Relaxed point defects in YHfGe2 (Pmn21)

Each is one defect in a periodic cell, named by the atoms that it adds and removes. Nearby atoms may have rearranged, and its site needn't be the most stable one. Unless it was free, the lattice is the bulk crystal's, which may come from another functional.

One Y vacancy (Ge24Hf12Y11), relaxed in r2SCAN:
47
Lattice="0 7.4642 -5.5343 0 14.9284 0 11.8052 0 0" pbc="T T T"
Y 0 6.914 -4.884
Y 3.922 6.916 -4.864
Y 7.884 6.916 -4.864
Y 3.934 14.391 -4.863
Y 7.871 14.391 -4.863
Ge 1.896 16.55 -4.771
Ge 9.91 16.55 -4.771
Ge 1.968 9.09 -4.721
Ge 5.903 9.111 -4.708
Ge 9.837 9.09 -4.721
Ge 5.903 16.583 -4.714
Ge 5.903 5.148 -3.663
Ge 1.944 5.163 -3.657
Ge 9.861 5.163 -3.657
Ge 5.903 12.61 -3.666
Ge 1.879 12.681 -3.701
Ge 9.926 12.681 -3.701
Hf 0 10.675 -3.506
Hf 3.914 10.71 -3.502
Hf 7.891 10.71 -3.502
Hf 0 18.206 -3.504
Hf 3.914 18.19 -3.511
Hf 7.891 18.19 -3.511
Y 1.944 15.463 -2.154
Y 9.861 15.463 -2.154
Y 1.942 7.989 -2.066
Y 5.903 8.006 -2.09
Y 9.864 7.989 -2.066
Y 5.903 15.462 -2.094
Ge 0 13.285 -2.007
Ge 3.913 13.281 -1.97
Ge 7.892 13.281 -1.97
Ge 3.914 5.822 -1.937
Ge 7.891 5.822 -1.937
Ge 0 5.847 -1.812
Ge 0 2.305 -0.9
Ge 3.928 2.3 -0.909
Ge 7.877 2.3 -0.909
Ge 0 9.785 -0.89
Ge 3.915 9.78 -0.878
Ge 7.89 9.78 -0.878
Hf 5.903 4.214 -0.751
Hf 1.951 11.695 -0.753
Hf 5.903 11.688 -0.751
Hf 9.854 11.695 -0.753
Hf 1.959 4.207 -0.744
Hf 9.846 4.207 -0.744

One Hf vacancy (Ge24Hf11Y12), relaxed in r2SCAN:
47
Lattice="0 7.4642 -5.5343 0 14.9284 0 11.8052 0 0" pbc="T T T"
Y 0 6.915 -4.872
Y 3.926 6.912 -4.881
Y 7.879 6.912 -4.881
Y 3.917 14.397 -4.862
Y 7.888 14.397 -4.862
Y 0 14.385 -4.849
Ge 5.903 9.093 -4.72
Ge 1.944 9.19 -4.749
Ge 9.861 9.19 -4.749
Ge 1.939 16.57 -4.691
Ge 5.903 16.595 -4.749
Ge 9.866 16.57 -4.691
Ge 5.903 5.15 -3.673
Ge 5.903 12.649 -3.672
Ge 1.96 5.166 -3.645
Ge 9.845 5.166 -3.645
Ge 1.907 12.528 -3.583
Ge 9.898 12.528 -3.583
Hf 3.938 10.726 -3.528
Hf 7.868 10.726 -3.528
Hf 0 18.176 -3.468
Hf 3.918 18.179 -3.508
Hf 7.887 18.179 -3.508
Y 1.966 8.021 -2.1
Y 5.903 8.014 -2.084
Y 9.839 8.021 -2.1
Y 1.943 15.475 -2.081
Y 5.903 15.481 -2.116
Y 9.862 15.475 -2.081
Ge 0 13.248 -1.954
Ge 3.912 13.289 -1.993
Ge 7.893 13.289 -1.993
Ge 0 5.835 -1.933
Ge 3.943 5.827 -1.948
Ge 7.862 5.827 -1.948
Ge 3.937 2.285 -0.886
Ge 7.868 2.285 -0.886
Ge 0 9.791 -0.87
Ge 3.922 9.791 -0.921
Ge 7.883 9.791 -0.921
Ge 0 2.336 -0.846
Hf 5.903 11.689 -0.763
Hf 2.001 4.237 -0.747
Hf 5.903 4.218 -0.726
Hf 9.804 4.237 -0.747
Hf 1.961 11.693 -0.692
Hf 9.845 11.693 -0.692

One Ge vacancy (Ge23Hf12Y12), relaxed in r2SCAN:
47
Lattice="0 7.4642 -5.5343 0 14.9284 0 11.8052 0 0" pbc="T T T"
Y 0 6.912 -4.915
Y 3.917 6.919 -4.876
Y 7.888 6.919 -4.876
Y 3.921 14.372 -4.867
Y 7.885 14.372 -4.867
Y 0 14.359 -4.814
Ge 1.964 9.109 -4.715
Ge 5.903 9.099 -4.744
Ge 9.841 9.109 -4.715
Ge 1.957 16.57 -4.727
Ge 5.903 16.562 -4.743
Ge 9.848 16.57 -4.727
Ge 1.953 5.149 -3.658
Ge 5.903 5.143 -3.689
Ge 9.852 5.149 -3.658
Ge 5.903 12.62 -3.686
Hf 0 10.733 -3.51
Hf 3.942 10.721 -3.538
Hf 7.864 10.721 -3.538
Ge 1.938 12.638 -3.55
Ge 9.867 12.638 -3.55
Hf 0 18.158 -3.519
Hf 3.93 18.176 -3.544
Hf 7.875 18.176 -3.544
Y 1.95 7.996 -2.089
Y 5.903 7.997 -2.107
Y 9.855 7.996 -2.089
Y 2.006 15.482 -2.091
Y 5.903 15.47 -2.111
Y 9.799 15.482 -2.091
Ge 3.928 5.816 -1.961
Ge 7.877 5.816 -1.961
Ge 3.939 13.289 -1.977
Ge 7.866 13.289 -1.977
Ge 0 5.814 -1.926
Ge 0 2.297 -0.906
Ge 3.939 2.323 -0.915
Ge 7.866 2.323 -0.915
Ge 3.928 9.773 -0.925
Ge 7.877 9.773 -0.925
Ge 0 9.86 -0.919
Hf 5.903 4.215 -0.762
Hf 5.903 11.673 -0.769
Hf 1.974 4.222 -0.712
Hf 9.831 4.222 -0.712
Hf 2.032 11.686 -0.741
Hf 9.773 11.686 -0.741
